Relaxed point defects in Y2Bi4O8Te (P4/mmm)

Each is one defect in a periodic cell, named by the atoms that it adds and removes. Nearby atoms may have rearranged, and its site needn't be the most stable one. Unless it was free, the lattice is the bulk crystal's, which may come from another functional.

One Bi vacancy (Bi15O32Te4Y8, net moment 0.7 μB), relaxed in r2SCAN+rVV10:
59
Lattice="-10.929 0 0 5.4645 5.4645 9.5719 0 21.858 19.1437" pbc="T T T"
O -9.407 1.204 1.166
O -1.522 1.204 1.166
O -6.793 1.4 1.434
O -4.136 1.4 1.434
Bi -5.465 2.732 2.53
Te -5.465 5.454 4.812
Te 0 5.518 4.835
Bi -8.204 5.466 7.106
Bi -2.725 5.466 7.106
O -6.822 6.867 8.071
O -4.107 6.867 8.071
O -1.38 6.827 8.217
O 1.38 6.827 8.217
Y -5.465 5.524 9.608
Y -8.141 8.197 9.617
Y -2.788 8.197 9.617
Y -5.465 10.87 9.608
Y 0 10.906 9.633
O -6.987 9.725 10.738
O -3.942 9.725 10.738
O -1.329 9.529 11.006
O 1.329 9.529 11.006
O -9.547 12.293 10.975
O -6.813 12.35 10.997
O -4.116 12.35 10.997
O -1.382 12.293 10.975
Bi -2.814 10.876 12.022
Bi 2.814 10.876 12.022
Bi 0 13.661 12.046
Bi -5.465 13.661 12.107
Te -5.465 16.34 14.407
Te 0 16.404 14.384
Bi 0 13.661 16.547
Bi -5.465 13.661 16.704
Bi -8.189 16.392 16.678
Bi -2.74 16.392 16.678
O -1.358 14.992 17.643
O 1.358 14.992 17.643
O -4.085 15.031 17.789
O 4.085 15.031 17.789
O -6.833 17.772 17.797
O -4.096 17.772 17.797
O -1.385 17.769 17.772
O 1.385 17.769 17.772
Y -2.718 19.126 19.19
Y 2.718 19.126 19.19
Y -5.465 21.881 19.205
O -6.847 20.494 20.547
O -4.082 20.494 20.547
O -1.349 20.437 20.569
O 1.349 20.437 20.569
Bi -2.65 21.911 21.594
Bi 2.65 21.911 21.594
Bi -5.465 24.59 26.272
Bi 0 24.59 26.285
O -4.08 25.947 27.343
O 4.08 25.947 27.343
O -1.369 25.944 27.369
O 1.369 25.944 27.369
